Relaxed structures from a DFT study of Cl at the coincidence interface of Cu(111) with Ti-terminated TiN(111)

They can include metastable forms and reference structures, such as a clean host or a free molecule. Learned potentials proposed many of the starting structures, and made any amorphous part.

A slab (ClCu84N27Ti36, net moment 4.6 μB), relaxed in r2SCAN with the first 30 atoms held:
148
Lattice="7.5849 4.3791 0 -7.5849 4.3791 0 0 0 34.93" pbc="T T F"
N -1.696 2.94 12.618
N 3.361 2.94 12.618
N 0.833 7.319 12.618
N 0.833 1.48 12.66
N -4.224 4.399 12.66
N 0.833 4.399 12.66
N 5.889 4.399 12.66
N -1.696 5.859 12.66
N 3.361 5.859 12.66
Ti -2.523 1.507 13.802
Ti 2.534 1.507 13.802
Ti -0.041 2.94 13.802
Ti 5.015 2.94 13.802
Ti -2.523 4.372 13.802
Ti 2.534 4.372 13.802
Ti 0.006 5.886 13.802
Ti 2.487 7.319 13.802
Ti 0.006 8.751 13.802
Cu -1.696 2.94 16.009
Cu 3.361 2.94 16.009
Cu 0.833 7.319 16.009
Cu -0.502 0.866 16.082
Cu -4.089 2.943 16.082
Cu 0.968 2.943 16.082
Cu -5.553 5.011 16.082
Cu -0.496 5.011 16.082
Cu 4.561 5.011 16.082
Cu -3.03 5.244 16.082
Cu 2.026 5.245 16.082
Cu -1.56 7.322 16.082
Cl -1.696 2.939 4.67
Ti -2.541 1.474 6.501
Ti 2.517 1.477 6.508
Ti -5.09 2.939 6.507
Ti -0.003 2.939 6.501
Ti 5.05 2.939 6.508
Ti -7.583 4.378 6.508
Ti -2.542 4.405 6.501
Ti 2.517 4.402 6.509
Ti 0.002 5.879 6.507
N -0.853 1.48 7.641
N -3.381 2.939 7.641
N -0.853 4.399 7.641
N 1.691 2.939 7.658
N -5.908 4.4 7.667
N 4.196 4.386 7.658
N -3.388 5.872 7.658
N 1.677 5.857 7.667
N -0.854 7.318 7.667
Ti 0.828 1.482 8.874
Ti -1.695 2.939 8.879
Ti 3.361 2.939 8.881
Ti -4.219 4.396 8.874
Ti 0.828 4.396 8.874
Ti 5.89 4.404 8.874
Ti -1.695 5.854 8.874
Ti 3.366 5.861 8.874
Ti 0.833 7.318 8.892
N -2.537 1.482 10.148
N 2.519 1.48 10.149
N -0.013 2.94 10.149
N 5.046 2.94 10.149
N -2.537 4.397 10.148
N 2.518 4.399 10.149
N -0.011 0.021 10.152
N -5.065 2.94 10.152
N -0.011 5.858 10.152
Ti -0.851 1.476 11.424
Ti -3.386 2.94 11.424
Ti 1.67 2.94 11.424
Ti -5.907 4.404 11.424
Ti -0.85 4.404 11.424
Ti 4.207 4.404 11.424
Ti -3.378 5.854 11.424
Ti 1.678 5.854 11.424
Ti -0.858 7.319 11.424
Cu -2.936 2.19 18.154
Cu -0.421 2.241 18.154
Cu 2.12 2.19 18.154
Cu -6.779 4.393 18.155
Cu -4.222 4.401 18.158
Cu -1.722 4.393 18.155
Cu 0.835 4.401 18.158
Cu 3.334 4.393 18.154
Cu 5.892 4.401 18.158
Cu -2.949 6.62 18.154
Cu -0.408 6.569 18.154
Cu 2.107 6.62 18.154
Cu -1.688 1.482 20.222
Cu 0.836 1.48 20.215
Cu -5.488 3.675 20.222
Cu -2.961 3.667 20.222
Cu -0.431 3.675 20.222
Cu 2.095 3.667 20.223
Cu 4.625 3.675 20.222
Cu -4.216 5.861 20.222
Cu -1.693 5.859 20.215
Cu 0.84 5.861 20.222
Cu 3.364 5.859 20.215
Cu -0.433 8.046 20.223
Cu -0.429 0.751 22.286
Cu -4.223 2.94 22.286
Cu -1.694 2.941 22.285
Cu 0.834 2.94 22.286
Cu 3.363 2.941 22.285
Cu -5.486 5.132 22.285
Cu -2.957 5.13 22.286
Cu -0.43 5.132 22.285
Cu 2.1 5.13 22.286
Cu 4.627 5.131 22.285
Cu -1.694 7.319 22.286
Cu 0.834 7.32 22.285
Cu -2.955 2.213 24.351
Cu -0.427 2.212 24.352
Cu 2.101 2.213 24.351
Cu -6.748 4.402 24.351
Cu -4.22 4.402 24.351
Cu -1.691 4.402 24.351
Cu 0.837 4.402 24.351
Cu 3.365 4.402 24.351
Cu 5.893 4.402 24.351
Cu -2.955 6.591 24.352
Cu -0.427 6.592 24.351
Cu 2.101 6.591 24.352
Cu -1.688 1.485 26.411
Cu 0.841 1.484 26.41
Cu -5.481 3.674 26.411
Cu -2.953 3.674 26.411
Cu -0.424 3.674 26.411
Cu 2.104 3.675 26.411
Cu 4.633 3.674 26.411
Cu -4.217 5.864 26.411
Cu -1.688 5.863 26.41
Cu 0.84 5.864 26.411
Cu 3.369 5.863 26.41
Cu -0.424 8.054 26.411
Cu -0.424 0.755 28.452
Cu -4.217 2.944 28.452
Cu -1.689 2.944 28.453
Cu 0.839 2.944 28.452
Cu 3.368 2.944 28.453
Cu -5.481 5.134 28.452
Cu -2.953 5.134 28.452
Cu -0.424 5.134 28.452
Cu 2.104 5.134 28.452
Cu 4.632 5.134 28.452
Cu -1.689 7.323 28.452
Cu 0.84 7.323 28.453

A slab (ClCu84N27Ti36, net moment 4.7 μB), relaxed in r2SCAN with the first 30 atoms held:
148
Lattice="7.5849 4.3791 0 -7.5849 4.3791 0 0 0 34.93" pbc="T T F"
N -1.696 2.94 12.618
N 3.361 2.94 12.618
N 0.833 7.319 12.618
N 0.833 1.48 12.66
N -4.224 4.399 12.66
N 0.833 4.399 12.66
N 5.889 4.399 12.66
N -1.696 5.859 12.66
N 3.361 5.859 12.66
Ti -2.523 1.507 13.802
Ti 2.534 1.507 13.802
Ti -0.041 2.94 13.802
Ti 5.015 2.94 13.802
Ti -2.523 4.372 13.802
Ti 2.534 4.372 13.802
Ti 0.006 5.886 13.802
Ti 2.487 7.319 13.802
Ti 0.006 8.751 13.802
Cu -1.696 2.94 16.009
Cu 3.361 2.94 16.009
Cu 0.833 7.319 16.009
Cu -0.502 0.866 16.082
Cu -4.089 2.943 16.082
Cu 0.968 2.943 16.082
Cu -5.553 5.011 16.082
Cu -0.496 5.011 16.082
Cu 4.561 5.011 16.082
Cu -3.03 5.244 16.082
Cu 2.026 5.245 16.082
Cu -1.56 7.322 16.082
Cl -0.853 1.48 4.64
Ti -0.009 0.018 6.48
Ti -2.541 1.48 6.481
Ti 2.527 1.48 6.512
Ti -5.067 2.938 6.507
Ti -0.009 2.941 6.481
Ti 5.042 2.932 6.512
Ti -2.542 4.406 6.512
Ti 2.518 4.4 6.507
Ti -0.008 5.859 6.507
N -0.853 1.48 7.66
N -3.38 2.94 7.654
N 1.677 2.939 7.654
N -5.909 4.399 7.654
N -0.854 4.399 7.654
N 4.204 4.398 7.654
N -3.381 5.859 7.662
N 1.676 5.859 7.66
N -0.853 7.318 7.654
Ti 0.837 1.48 8.876
Ti -1.697 2.943 8.88
Ti 3.361 2.94 8.881
Ti -4.224 4.398 8.877
Ti 0.831 4.396 8.877
Ti 5.888 4.396 8.876
Ti -1.695 5.859 8.878
Ti 3.364 5.859 8.878
Ti 0.831 7.321 8.882
N -0.011 0.021 10.147
N -2.536 1.48 10.147
N 2.518 1.48 10.149
N -5.067 2.939 10.15
N -0.011 2.938 10.147
N 5.046 2.94 10.149
N -2.538 4.398 10.149
N 2.518 4.399 10.15
N -0.009 5.86 10.15
Ti -0.851 1.476 11.422
Ti -3.386 2.939 11.424
Ti 1.67 2.94 11.424
Ti -5.908 4.404 11.424
Ti -0.85 4.404 11.424
Ti 4.206 4.405 11.424
Ti -3.379 5.855 11.424
Ti 1.678 5.855 11.425
Ti -0.857 7.319 11.424
Cu -2.936 2.19 18.154
Cu -0.42 2.241 18.154
Cu 2.121 2.19 18.154
Cu -6.779 4.393 18.155
Cu -4.221 4.401 18.158
Cu -1.722 4.393 18.155
Cu 0.835 4.401 18.158
Cu 3.335 4.393 18.154
Cu 5.892 4.401 18.158
Cu -2.949 6.62 18.154
Cu -0.407 6.569 18.154
Cu 2.108 6.62 18.154
Cu -1.687 1.483 20.222
Cu 0.837 1.481 20.215
Cu -5.487 3.677 20.222
Cu -2.96 3.668 20.223
Cu -0.43 3.677 20.222
Cu 2.096 3.668 20.223
Cu 4.626 3.677 20.222
Cu -4.215 5.862 20.222
Cu -1.692 5.861 20.215
Cu 0.842 5.862 20.222
Cu 3.365 5.86 20.215
Cu -0.432 8.047 20.223
Cu -0.427 0.753 22.286
Cu -4.221 2.942 22.286
Cu -1.692 2.943 22.285
Cu 0.835 2.942 22.286
Cu 3.364 2.943 22.285
Cu -5.485 5.133 22.285
Cu -2.955 5.132 22.286
Cu -0.428 5.133 22.285
Cu 2.101 5.132 22.286
Cu 4.628 5.133 22.285
Cu -1.693 7.321 22.286
Cu 0.836 7.322 22.286
Cu -2.954 2.215 24.351
Cu -0.425 2.214 24.352
Cu 2.103 2.215 24.351
Cu -6.746 4.404 24.351
Cu -4.218 4.404 24.351
Cu -1.69 4.404 24.351
Cu 0.838 4.404 24.351
Cu 3.367 4.404 24.351
Cu 5.895 4.404 24.351
Cu -2.954 6.594 24.352
Cu -0.425 6.594 24.351
Cu 2.103 6.594 24.352
Cu -1.686 1.487 26.411
Cu 0.843 1.487 26.41
Cu -5.479 3.676 26.411
Cu -2.951 3.677 26.411
Cu -0.422 3.676 26.411
Cu 2.106 3.677 26.411
Cu 4.635 3.676 26.411
Cu -4.215 5.867 26.411
Cu -1.686 5.866 26.41
Cu 0.842 5.867 26.411
Cu 3.371 5.866 26.41
Cu -0.422 8.056 26.411
Cu -0.422 0.757 28.452
Cu -4.215 2.947 28.452
Cu -1.687 2.947 28.453
Cu 0.842 2.947 28.452
Cu 3.37 2.947 28.453
Cu -5.479 5.136 28.453
Cu -2.951 5.137 28.452
Cu -0.422 5.136 28.452
Cu 2.106 5.136 28.452
Cu 4.634 5.136 28.452
Cu -1.687 7.326 28.452
Cu 0.842 7.326 28.453

A slab (ClCu84N27Ti36, net moment 4.7 μB), relaxed in r2SCAN with the first 30 atoms held:
148
Lattice="7.5849 4.3791 0 -7.5849 4.3791 0 0 0 34.93" pbc="T T F"
N -1.696 2.94 12.618
N 3.361 2.94 12.618
N 0.833 7.319 12.618
N 0.833 1.48 12.66
N -4.224 4.399 12.66
N 0.833 4.399 12.66
N 5.889 4.399 12.66
N -1.696 5.859 12.66
N 3.361 5.859 12.66
Ti -2.523 1.507 13.802
Ti 2.534 1.507 13.802
Ti -0.041 2.94 13.802
Ti 5.015 2.94 13.802
Ti -2.523 4.372 13.802
Ti 2.534 4.372 13.802
Ti 0.006 5.886 13.802
Ti 2.487 7.319 13.802
Ti 0.006 8.751 13.802
Cu -1.696 2.94 16.009
Cu 3.361 2.94 16.009
Cu 0.833 7.319 16.009
Cu -0.502 0.866 16.082
Cu -4.089 2.943 16.082
Cu 0.968 2.943 16.082
Cu -5.553 5.011 16.082
Cu -0.496 5.011 16.082
Cu 4.561 5.011 16.082
Cu -3.03 5.244 16.082
Cu 2.026 5.245 16.082
Cu -1.56 7.322 16.082
Cl -0.853 7.32 4.639
Ti -0.008 0.022 6.481
Ti -2.542 1.488 6.512
Ti 2.518 1.481 6.508
Ti -5.057 2.939 6.511
Ti -0.008 2.939 6.507
Ti 5.045 2.94 6.481
Ti -2.542 4.391 6.511
Ti 2.519 4.399 6.507
Ti -0.008 5.858 6.481
N -0.853 1.48 7.654
N -3.38 2.94 7.662
N 1.676 2.94 7.66
N -5.908 4.398 7.654
N -0.853 4.399 7.653
N 4.204 4.4 7.654
N -3.381 5.858 7.653
N 1.677 5.86 7.654
N -0.852 7.319 7.661
Ti 0.832 1.477 8.878
Ti -1.694 2.939 8.881
Ti 3.364 2.939 8.881
Ti -4.224 4.4 8.877
Ti 0.832 4.402 8.877
Ti 5.888 4.402 8.876
Ti -1.697 5.855 8.876
Ti 3.361 5.858 8.877
Ti 0.837 7.319 8.88
N -0.01 0.018 10.147
N -2.537 1.48 10.149
N 2.519 1.481 10.149
N -5.068 2.94 10.149
N -0.01 2.94 10.149
N 5.048 2.94 10.147
N -2.537 4.399 10.149
N 2.518 4.398 10.149
N -0.01 5.861 10.147
Ti -0.85 1.475 11.425
Ti -3.386 2.94 11.424
Ti 1.67 2.94 11.425
Ti -5.908 4.404 11.424
Ti -0.85 4.405 11.424
Ti 4.206 4.403 11.424
Ti -3.379 5.856 11.424
Ti 1.677 5.855 11.424
Ti -0.858 7.319 11.422
Cu -2.936 2.18 18.154
Cu -0.421 2.232 18.155
Cu 2.12 2.18 18.154
Cu -6.779 4.383 18.154
Cu -4.222 4.392 18.158
Cu -1.722 4.383 18.154
Cu 0.835 4.392 18.158
Cu 3.334 4.383 18.154
Cu 5.891 4.392 18.158
Cu -2.949 6.611 18.154
Cu -0.408 6.56 18.154
Cu 2.108 6.611 18.155
Cu -1.686 1.466 20.221
Cu 0.837 1.464 20.214
Cu -5.486 3.66 20.222
Cu -2.96 3.651 20.222
Cu -0.43 3.66 20.222
Cu 2.097 3.651 20.222
Cu 4.627 3.66 20.222
Cu -4.215 5.845 20.221
Cu -1.691 5.843 20.214
Cu 0.842 5.846 20.221
Cu 3.365 5.843 20.214
Cu -0.432 8.03 20.222
Cu -0.424 0.73 22.285
Cu -4.218 2.919 22.285
Cu -1.689 2.92 22.285
Cu 0.839 2.919 22.285
Cu 3.367 2.92 22.285
Cu -5.482 5.11 22.285
Cu -2.952 5.109 22.285
Cu -0.425 5.11 22.285
Cu 2.104 5.109 22.285
Cu 4.631 5.11 22.285
Cu -1.69 7.298 22.285
Cu 0.839 7.299 22.285
Cu -4.211 4.377 24.35
Cu 0.845 4.377 24.35
Cu 5.902 4.377 24.35
Cu -2.947 2.188 24.351
Cu -0.419 2.187 24.351
Cu 2.11 2.188 24.35
Cu -6.739 4.377 24.351
Cu -1.683 4.377 24.351
Cu 3.374 4.377 24.35
Cu -2.947 6.566 24.351
Cu -0.419 6.567 24.35
Cu 2.11 6.566 24.351
Cu -1.677 1.458 26.41
Cu 0.852 1.458 26.409
Cu -5.469 3.647 26.41
Cu -2.941 3.648 26.41
Cu -0.413 3.647 26.41
Cu 2.115 3.648 26.41
Cu 4.644 3.647 26.41
Cu -4.205 5.837 26.41
Cu -1.676 5.837 26.409
Cu 0.851 5.837 26.41
Cu 3.38 5.837 26.409
Cu -0.413 8.027 26.41
Cu -0.412 0.728 28.451
Cu -4.204 2.917 28.451
Cu -1.676 2.917 28.451
Cu 0.852 2.917 28.451
Cu 3.381 2.917 28.451
Cu -5.468 5.107 28.451
Cu -2.94 5.107 28.451
Cu -0.412 5.107 28.451
Cu 2.117 5.107 28.451
Cu 4.645 5.107 28.451
Cu -1.676 7.296 28.451
Cu 0.852 7.297 28.451

A slab (ClCu84N27Ti36, net moment 5.6 μB), relaxed in r2SCAN with the first 30 atoms held:
148
Lattice="7.5849 4.3791 0 -7.5849 4.3791 0 0 0 34.93" pbc="T T F"
N -1.696 2.94 12.618
N 3.361 2.94 12.618
N 0.833 7.319 12.618
N 0.833 1.48 12.66
N -4.224 4.399 12.66
N 0.833 4.399 12.66
N 5.889 4.399 12.66
N -1.696 5.859 12.66
N 3.361 5.859 12.66
Ti -2.523 1.507 13.802
Ti 2.534 1.507 13.802
Ti -0.041 2.94 13.802
Ti 5.015 2.94 13.802
Ti -2.523 4.372 13.802
Ti 2.534 4.372 13.802
Ti 0.006 5.886 13.802
Ti 2.487 7.319 13.802
Ti 0.006 8.751 13.802
Cu -1.696 2.94 16.009
Cu 3.361 2.94 16.009
Cu 0.833 7.319 16.009
Cu -0.502 0.866 16.082
Cu -4.089 2.943 16.082
Cu 0.968 2.943 16.082
Cu -5.553 5.011 16.082
Cu -0.496 5.011 16.082
Cu 4.561 5.011 16.082
Cu -3.03 5.244 16.082
Cu 2.026 5.245 16.082
Cu -1.56 7.322 16.082
Ti -0.01 0.02 6.503
Ti -2.538 1.48 6.503
Ti 2.518 1.48 6.502
Ti -5.067 2.939 6.502
Ti -0.01 2.939 6.503
Ti 5.046 2.939 6.503
Ti -2.538 4.399 6.503
Ti 2.519 4.399 6.502
Ti -0.01 5.859 6.502
N -0.853 1.48 7.656
N -3.381 2.939 7.656
N 1.676 2.939 7.656
N -5.909 4.399 7.656
N -0.853 4.399 7.656
N 4.204 4.399 7.656
N -3.381 5.859 7.656
N 1.676 5.859 7.656
N -0.853 7.318 7.656
Ti 0.833 1.48 8.878
Ti -1.695 2.939 8.881
Ti 3.361 2.939 8.881
Ti -4.224 4.399 8.877
Ti 0.833 4.399 8.877
Ti 5.89 4.399 8.877
Ti -1.695 5.859 8.878
Ti 3.361 5.859 8.877
Ti 0.833 7.318 8.881
N -2.538 1.48 10.15
N 2.519 1.48 10.15
N -5.067 2.94 10.15
N -0.011 2.94 10.15
N 5.046 2.94 10.15
N -2.538 4.399 10.15
N 2.519 4.399 10.15
N -0.01 5.86 10.15
N -0.01 0.019 10.15
Ti -0.851 1.476 11.425
Ti -3.386 2.94 11.424
Ti 1.671 2.94 11.424
Ti -5.907 4.404 11.424
Ti -0.85 4.404 11.424
Ti 4.206 4.404 11.424
Ti -3.379 5.855 11.424
Ti 1.678 5.855 11.424
Ti -0.858 7.319 11.424
Cu -2.937 2.189 18.154
Cu -0.421 2.24 18.154
Cu 2.12 2.189 18.154
Cu -6.779 4.393 18.154
Cu -4.222 4.401 18.162
Cu -1.723 4.393 18.155
Cu 0.834 4.401 18.156
Cu 3.334 4.392 18.154
Cu 5.891 4.401 18.157
Cu -2.949 6.619 18.154
Cu -0.408 6.569 18.155
Cu 2.108 6.619 18.154
Cu -1.689 1.481 20.222
Cu 0.835 1.481 20.217
Cu -5.49 3.674 20.223
Cu -2.96 3.665 20.224
Cu -0.431 3.676 20.221
Cu 2.094 3.666 20.222
Cu 4.626 3.675 20.221
Cu -4.216 5.863 20.223
Cu -1.692 5.86 20.215
Cu 0.841 5.861 20.221
Cu 3.364 5.858 20.216
Cu -0.433 8.046 20.221
Cu -0.429 0.751 22.287
Cu -4.223 2.941 22.284
Cu -1.69 2.939 22.288
Cu 0.834 2.941 22.286
Cu 3.363 2.945 22.287
Cu -5.486 5.131 22.283
Cu -2.957 5.13 22.283
Cu -0.43 5.131 22.285
Cu 2.099 5.13 22.287
Cu 4.627 5.131 22.286
Cu -1.694 7.319 22.286
Cu 0.83 7.318 22.288
Cu -2.957 2.217 24.348
Cu 2.104 2.209 24.348
Cu -6.744 4.4 24.349
Cu -1.696 4.4 24.349
Cu 0.836 4.402 24.349
Cu 5.893 4.402 24.349
Cu -2.96 6.589 24.349
Cu 2.102 6.596 24.349
Cu -0.418 2.207 24.36
Cu -4.22 4.402 24.352
Cu 3.365 4.412 24.36
Cu -0.436 6.587 24.361
Cu -1.692 1.486 26.396
Cu 0.86 1.473 26.433
Cu -5.473 3.678 26.429
Cu -2.961 3.679 26.429
Cu -0.427 3.676 26.395
Cu 2.103 3.671 26.395
Cu 4.633 3.67 26.395
Cu -4.217 5.854 26.43
Cu -1.709 5.851 26.432
Cu 0.843 5.865 26.396
Cu 3.369 5.886 26.433
Cu -0.422 8.056 26.395
Cu -0.439 0.75 28.441
Cu -1.656 2.925 28.423
Cu 0.836 2.958 28.44
Cu 3.367 2.983 28.423
Cu -0.411 5.128 28.441
Cu 2.092 5.124 28.441
Cu 4.643 5.124 28.441
Cu -1.687 7.337 28.44
Cu 0.806 7.304 28.422
Cu -4.217 2.888 28.507
Cu -5.529 5.161 28.507
Cu -2.905 5.161 28.507
Cl -4.22 4.402 30.32

A slab (ClCu83N27Ti36, net moment 4.7 μB), relaxed in r2SCAN with the first 30 atoms held:
147
Lattice="7.5849 4.3791 0 -7.5849 4.3791 0 0 0 34.93" pbc="T T F"
N -1.696 2.94 12.618
N 3.361 2.94 12.618
N 0.833 7.319 12.618
N 0.833 1.48 12.66
N -4.224 4.399 12.66
N 0.833 4.399 12.66
N 5.889 4.399 12.66
N -1.696 5.859 12.66
N 3.361 5.859 12.66
Ti -2.523 1.507 13.802
Ti 2.534 1.507 13.802
Ti -0.041 2.94 13.802
Ti 5.015 2.94 13.802
Ti -2.523 4.372 13.802
Ti 2.534 4.372 13.802
Ti 0.006 5.886 13.802
Ti 2.487 7.319 13.802
Ti 0.006 8.751 13.802
Cu -1.696 2.94 16.009
Cu 3.361 2.94 16.009
Cu 0.833 7.319 16.009
Cu -0.502 0.866 16.082
Cu -4.089 2.943 16.082
Cu 0.968 2.943 16.082
Cu -5.553 5.011 16.082
Cu -0.496 5.011 16.082
Cu 4.561 5.011 16.082
Cu -3.03 5.244 16.082
Cu 2.026 5.245 16.082
Cu -1.56 7.322 16.082
Cl 1.675 2.941 4.64
Ti -0.014 0.012 6.512
Ti -2.539 1.481 6.507
Ti 2.52 1.478 6.48
Ti -5.065 2.939 6.507
Ti -0.013 2.939 6.48
Ti 5.055 2.939 6.512
Ti -2.539 4.398 6.507
Ti 2.52 4.401 6.48
Ti -0.014 5.867 6.512
N -0.853 1.479 7.654
N -3.381 2.939 7.66
N 1.676 2.939 7.66
N -5.91 4.399 7.653
N -0.852 4.4 7.653
N 4.205 4.398 7.654
N -3.38 5.86 7.653
N 1.675 5.859 7.654
N -0.853 7.319 7.662
Ti 0.831 1.476 8.876
Ti -1.692 2.939 8.882
Ti 3.365 2.939 8.88
Ti -4.225 4.402 8.877
Ti 0.831 4.402 8.875
Ti 5.889 4.4 8.877
Ti -1.696 5.858 8.878
Ti 3.36 5.856 8.878
Ti 0.834 7.318 8.881
N -0.01 0.02 10.149
N -2.538 1.481 10.15
N 2.518 1.482 10.146
N -5.067 2.94 10.15
N -0.009 2.94 10.147
N 5.045 2.94 10.149
N -2.538 4.398 10.15
N 2.518 4.397 10.147
N -0.009 5.859 10.149
Ti -0.851 1.477 11.424
Ti -3.386 2.94 11.425
Ti 1.67 2.94 11.421
Ti -5.906 4.405 11.424
Ti -0.851 4.403 11.424
Ti 4.205 4.404 11.424
Ti -3.38 5.855 11.424
Ti 1.679 5.854 11.424
Ti -0.858 7.319 11.424
Cu -2.937 2.188 18.154
Cu -0.422 2.24 18.155
Cu 2.12 2.189 18.155
Cu -6.779 4.392 18.155
Cu -4.222 4.4 18.157
Cu -1.723 4.392 18.154
Cu 0.834 4.4 18.159
Cu 3.333 4.392 18.155
Cu 5.89 4.4 18.158
Cu -2.95 6.618 18.153
Cu -0.408 6.569 18.153
Cu 2.106 6.619 18.154
Cu -1.689 1.48 20.222
Cu 0.835 1.48 20.217
Cu -5.488 3.676 20.222
Cu -2.961 3.664 20.222
Cu -0.431 3.674 20.225
Cu 2.094 3.665 20.225
Cu 4.624 3.673 20.221
Cu -4.216 5.86 20.222
Cu -1.692 5.858 20.215
Cu 0.84 5.861 20.222
Cu 3.362 5.858 20.214
Cu -0.434 8.046 20.222
Cu -0.43 0.752 22.288
Cu -4.223 2.938 22.283
Cu -1.694 2.938 22.287
Cu 0.833 2.938 22.293
Cu 3.361 2.938 22.287
Cu -5.486 5.132 22.287
Cu -2.954 5.127 22.282
Cu -0.428 5.13 22.287
Cu 2.097 5.129 22.287
Cu 4.623 5.128 22.282
Cu -1.695 7.318 22.283
Cu 0.834 7.322 22.281
Cu -2.956 2.208 24.347
Cu -4.216 4.403 24.346
Cu 5.89 4.402 24.346
Cu -2.954 6.586 24.346
Cu -0.424 6.593 24.347
Cu 2.098 6.593 24.347
Cu -0.424 2.212 24.362
Cu 2.099 2.212 24.361
Cu -6.748 4.409 24.35
Cu -1.684 4.396 24.35
Cu 0.837 4.399 24.36
Cu 3.359 4.397 24.351
Cu -1.681 1.488 26.407
Cu 0.84 1.505 26.446
Cu -5.484 3.673 26.396
Cu -2.951 3.672 26.396
Cu -0.405 3.66 26.446
Cu 2.083 3.661 26.445
Cu 4.628 3.672 26.397
Cu -4.226 5.866 26.407
Cu -1.689 5.858 26.396
Cu 0.838 5.852 26.407
Cu 3.367 5.858 26.396
Cu -0.424 8.053 26.396
Cu -0.439 0.73 28.418
Cu -1.714 2.94 28.418
Cu 3.39 2.939 28.418
Cu -5.469 5.109 28.419
Cu -2.951 5.129 28.446
Cu 4.628 5.129 28.445
Cu -0.437 5.152 28.419
Cu 2.113 5.152 28.418
Cu 0.838 7.323 28.446
Cu -4.218 2.941 28.451
Cu -1.69 7.319 28.452

A slab (ClCu84N27Ti36, net moment 5.6 μB), relaxed in r2SCAN with the first 30 atoms held:
148
Lattice="7.5849 4.3791 0 -7.5849 4.3791 0 0 0 34.93" pbc="T T F"
N -1.696 2.94 12.618
N 3.361 2.94 12.618
N 0.833 7.319 12.618
N 0.833 1.48 12.66
N -4.224 4.399 12.66
N 0.833 4.399 12.66
N 5.889 4.399 12.66
N -1.696 5.859 12.66
N 3.361 5.859 12.66
Ti -2.523 1.507 13.802
Ti 2.534 1.507 13.802
Ti -0.041 2.94 13.802
Ti 5.015 2.94 13.802
Ti -2.523 4.372 13.802
Ti 2.534 4.372 13.802
Ti 0.006 5.886 13.802
Ti 2.487 7.319 13.802
Ti 0.006 8.751 13.802
Cu -1.696 2.94 16.009
Cu 3.361 2.94 16.009
Cu 0.833 7.319 16.009
Cu -0.502 0.866 16.082
Cu -4.089 2.943 16.082
Cu 0.968 2.943 16.082
Cu -5.553 5.011 16.082
Cu -0.496 5.011 16.082
Cu 4.561 5.011 16.082
Cu -3.03 5.244 16.082
Cu 2.026 5.245 16.082
Cu -1.56 7.322 16.082
Ti -0.01 0.02 6.503
Ti -2.538 1.48 6.503
Ti 2.518 1.48 6.502
Ti -5.067 2.939 6.503
Ti -0.01 2.939 6.503
Ti 5.046 2.939 6.503
Ti -2.538 4.399 6.503
Ti 2.519 4.399 6.503
Ti -0.01 5.859 6.503
N -0.853 1.48 7.656
N -3.381 2.939 7.656
N 1.676 2.939 7.656
N -5.909 4.399 7.656
N -0.853 4.399 7.656
N 4.204 4.399 7.656
N -3.381 5.859 7.656
N 1.676 5.859 7.656
N -0.853 7.318 7.656
Ti 0.833 1.48 8.877
Ti -1.695 2.939 8.881
Ti 3.361 2.939 8.881
Ti -4.224 4.399 8.877
Ti 0.833 4.399 8.877
Ti 5.89 4.399 8.877
Ti -1.695 5.859 8.877
Ti 3.361 5.859 8.877
Ti 0.833 7.318 8.881
N -0.01 0.02 10.15
N -2.538 1.48 10.15
N 2.519 1.48 10.15
N -5.067 2.94 10.15
N -0.011 2.94 10.15
N 5.046 2.94 10.15
N -2.538 4.399 10.15
N 2.519 4.399 10.15
N -0.01 5.859 10.15
Ti -0.85 1.476 11.425
Ti -3.386 2.94 11.424
Ti 1.67 2.94 11.424
Ti -5.907 4.404 11.424
Ti -0.85 4.404 11.424
Ti 4.206 4.404 11.424
Ti -3.379 5.855 11.424
Ti 1.678 5.855 11.425
Ti -0.858 7.319 11.424
Cu -2.936 2.19 18.154
Cu -0.421 2.241 18.155
Cu 2.121 2.19 18.156
Cu -6.779 4.392 18.155
Cu -4.222 4.4 18.158
Cu -1.723 4.392 18.154
Cu 0.835 4.401 18.158
Cu 3.334 4.392 18.154
Cu 5.891 4.401 18.158
Cu -2.949 6.62 18.153
Cu -0.407 6.568 18.153
Cu 2.107 6.619 18.154
Cu -1.689 1.482 20.222
Cu 0.836 1.48 20.215
Cu -5.486 3.675 20.223
Cu -2.961 3.666 20.223
Cu -0.431 3.677 20.223
Cu 2.095 3.668 20.223
Cu 4.625 3.675 20.222
Cu -4.215 5.861 20.222
Cu -1.692 5.859 20.212
Cu 0.841 5.862 20.223
Cu 3.364 5.86 20.213
Cu -0.434 8.045 20.223
Cu -0.428 0.751 22.286
Cu -4.22 2.939 22.286
Cu -1.692 2.941 22.284
Cu 0.834 2.94 22.286
Cu 3.362 2.941 22.284
Cu -5.486 5.132 22.285
Cu -2.955 5.129 22.286
Cu -0.43 5.135 22.285
Cu 2.1 5.133 22.286
Cu 4.625 5.13 22.286
Cu -1.697 7.318 22.286
Cu 0.835 7.322 22.285
Cu -4.219 4.402 24.349
Cu 0.837 4.403 24.349
Cu 5.892 4.402 24.349
Cu -2.949 2.208 24.351
Cu -0.424 2.21 24.355
Cu 2.098 2.211 24.354
Cu -6.748 4.406 24.354
Cu -1.684 4.398 24.351
Cu 3.358 4.398 24.352
Cu -2.962 6.587 24.352
Cu -0.427 6.6 24.351
Cu 2.102 6.6 24.351
Cu -1.674 1.478 26.426
Cu 0.84 1.484 26.44
Cu -5.481 3.689 26.425
Cu -2.948 3.672 26.393
Cu -0.411 3.666 26.425
Cu 2.091 3.665 26.425
Cu 4.628 3.671 26.393
Cu -4.231 5.857 26.425
Cu -1.688 5.864 26.39
Cu 0.84 5.869 26.393
Cu 3.369 5.863 26.39
Cu -0.423 8.069 26.425
Cu -4.208 2.932 28.436
Cu -1.717 2.961 28.429
Cu 3.397 2.961 28.43
Cu -2.939 5.133 28.436
Cu -0.43 5.146 28.436
Cu 2.11 5.146 28.436
Cu 4.619 5.132 28.437
Cu -1.696 7.312 28.436
Cu 0.84 7.29 28.429
Cu -0.463 0.732 28.508
Cu 0.839 2.99 28.508
Cu -5.441 5.11 28.508
Cl 0.843 1.485 30.336
